Relaxed structures: Im-3m Na(110) on Fm-3m Cu(110)

8 cells of Na(110) on 11 of Cu(110), with [001] along [3-3-2]; the film is strained by +0.1% and +0.1% in the plane and +0.2% along its normal. The learned potential PET-MAD placed the film on the substrate, for up to three pairs of terminations. DFT then relaxed up to 6 Å on each side of the interface, with the rest of the substrate held and the rest of the film rigid, and the same atoms of each slab alone.

The interface (Cu110Na32), relaxed in r2SCAN+rVV10:
142
Lattice="-7.5718 -3.5694 0 5.0479 -10.7081 0 0 0 35.84" pbc="T T F"
Cu -1.258 -12.495 6.943
Cu -3.782 -8.925 6.943
Cu -1.258 -8.925 6.943
Cu 1.266 -8.925 6.943
Cu 3.789 -8.925 6.943
Cu -6.306 -5.356 6.943
Cu -3.782 -5.356 6.943
Cu -1.258 -5.356 6.943
Cu 1.266 -5.356 6.943
Cu -3.782 -1.787 6.943
Cu -1.258 -1.787 6.943
Cu -2.52 -10.71 8.078
Cu 0.004 -10.71 8.078
Cu 2.528 -10.71 8.078
Cu -5.044 -7.141 8.078
Cu -2.52 -7.141 8.078
Cu 0.004 -7.141 8.078
Cu 2.528 -7.141 8.078
Cu -7.568 -3.571 8.078
Cu -5.044 -3.571 8.078
Cu -2.52 -3.571 8.078
Cu 0.004 -3.571 8.078
Cu -1.257 -12.493 9.375
Cu -3.781 -8.923 9.375
Cu -1.257 -8.923 9.375
Cu 1.267 -8.923 9.375
Cu 3.791 -8.923 9.375
Cu -6.305 -5.354 9.375
Cu -3.781 -5.354 9.375
Cu -1.257 -5.354 9.375
Cu 1.267 -5.354 9.375
Cu -3.781 -1.784 9.375
Cu -1.257 -1.784 9.375
Cu -2.523 -10.708 10.61
Cu 0.001 -10.708 10.61
Cu 2.525 -10.708 10.61
Cu -5.046 -7.139 10.61
Cu -2.523 -7.139 10.61
Cu 0.001 -7.139 10.61
Cu 2.525 -7.139 10.61
Cu -7.57 -3.57 10.61
Cu -5.046 -3.57 10.61
Cu -2.523 -3.57 10.61
Cu 0.001 -3.57 10.61
Cu -1.262 -12.493 11.849
Cu -3.786 -8.924 11.849
Cu -1.262 -8.924 11.849
Cu 1.262 -8.924 11.849
Cu 3.786 -8.924 11.849
Cu -6.31 -5.354 11.849
Cu -3.786 -5.354 11.849
Cu -1.262 -5.354 11.849
Cu 1.262 -5.354 11.849
Cu -3.786 -1.785 11.849
Cu -1.262 -1.785 11.849
Cu -2.523 -10.709 13.113
Cu 0.001 -10.71 13.105
Cu 2.525 -10.706 13.101
Cu -5.048 -7.138 13.115
Cu -2.524 -7.142 13.107
Cu 0.001 -7.138 13.101
Cu 2.524 -7.136 13.111
Cu -7.571 -3.568 13.113
Cu -5.048 -3.572 13.113
Cu -2.523 -3.57 13.098
Cu 0.001 -3.566 13.108
Cu -1.261 -12.497 14.378
Cu -3.786 -8.925 14.379
Cu -1.262 -8.93 14.371
Cu 1.263 -8.919 14.367
Cu 3.788 -8.916 14.375
Cu -6.308 -5.351 14.382
Cu -3.786 -5.361 14.374
Cu -1.26 -5.355 14.363
Cu 1.263 -5.346 14.375
Cu -3.786 -1.788 14.366
Cu -1.26 -1.778 14.369
Cu -2.525 -14.269 15.614
Cu -2.52 -10.712 15.613
Cu 0.005 -10.716 15.587
Cu 2.523 -10.699 15.577
Cu -2.519 -7.151 15.594
Cu -5.047 -7.137 15.619
Cu 0 -7.137 15.575
Cu 2.521 -7.127 15.606
Cu -5.042 -3.579 15.612
Cu -2.521 -3.573 15.568
Cu -0.002 -3.556 15.596
Cu -1.254 -12.515 16.927
Cu -1.252 -8.954 16.921
Cu -3.783 -8.932 16.93
Cu 1.257 -8.906 16.911
Cu 3.783 -8.893 16.923
Cu -3.782 -5.384 16.922
Cu -1.259 -5.356 16.9
Cu -6.309 -5.338 16.938
Cu 1.258 -5.32 16.922
Cu -3.776 -1.802 16.908
Cu -1.263 -1.755 16.914
Cu 0.033 -10.745 18.02
Cu 2.504 -10.675 17.995
Cu -2.486 -7.176 18.035
Cu -0.008 -7.125 17.991
Cu -2.507 -3.587 17.978
Cu -0.033 -3.531 18.04
Cu -2.499 -10.73 18.092
Cu 5.027 -10.679 18.092
Cu -5.051 -7.135 18.105
Cu 2.485 -7.101 18.069
Cu -5.009 -3.595 18.084
Na -0.911 -12.471 20.103
Na -3.656 -8.93 20.05
Na -0.209 -8.909 20.101
Na 3.343 -8.932 20.054
Na -3.121 -5.356 20.052
Na 0.535 -5.352 20.094
Na -6.497 -5.342 20.094
Na -2.428 -1.79 20.052
Na 1.182 -11.246 23.126
Na -2.139 -10.075 23.138
Na -5.113 -7.664 23.114
Na 1.829 -7.68 23.108
Na -1.496 -6.497 23.123
Na -4.495 -4.093 23.118
Na -0.872 -2.938 23.126
Na -2.769 -13.656 23.152
Na -0.796 -12.436 26.179
Na -3.95 -10.652 26.179
Na 2.99 -10.652 26.179
Na -0.165 -8.867 26.179
Na -3.32 -7.082 26.179
Na -6.474 -5.298 26.179
Na 0.466 -5.298 26.179
Na -2.689 -3.513 26.179
Na -2.688 -13.325 29.139
Na 1.098 -11.54 29.139
Na -2.057 -9.755 29.139
Na -5.212 -7.971 29.139
Na 1.728 -7.971 29.139
Na -1.426 -6.186 29.139
Na -4.581 -4.401 29.139
Na -0.795 -2.617 29.139

The strained slab of Im-3m Na(110) alone (Na32), relaxed in r2SCAN+rVV10:
32
Lattice="-7.5718 -3.5694 0 5.0479 -10.7081 0 0 0 22.4" pbc="T T F"
Na -0.765 -12.43 6.71
Na -3.934 -10.663 6.674
Na 2.96 -10.64 6.719
Na -0.18 -8.846 6.691
Na -3.353 -7.074 6.709
Na -6.5 -5.272 6.7
Na 0.492 -5.287 6.719
Na -2.666 -3.512 6.699
Na -2.686 -13.341 9.693
Na 1.122 -11.56 9.718
Na -2.049 -9.769 9.687
Na -5.201 -7.981 9.708
Na 1.734 -7.976 9.68
Na -1.419 -6.199 9.695
Na -4.572 -4.413 9.686
Na -0.77 -2.644 9.703
Na -0.789 -12.432 12.663
Na -3.943 -10.647 12.663
Na 2.997 -10.647 12.663
Na -0.158 -8.863 12.663
Na -3.313 -7.078 12.663
Na -6.467 -5.293 12.663
Na 0.473 -5.293 12.663
Na -2.682 -3.509 12.663
Na -2.681 -13.32 15.623
Na 1.105 -11.536 15.623
Na -2.05 -9.751 15.623
Na -5.205 -7.966 15.623
Na 1.736 -7.966 15.623
Na -1.419 -6.182 15.623
Na -4.574 -4.397 15.623
Na -0.788 -2.612 15.623
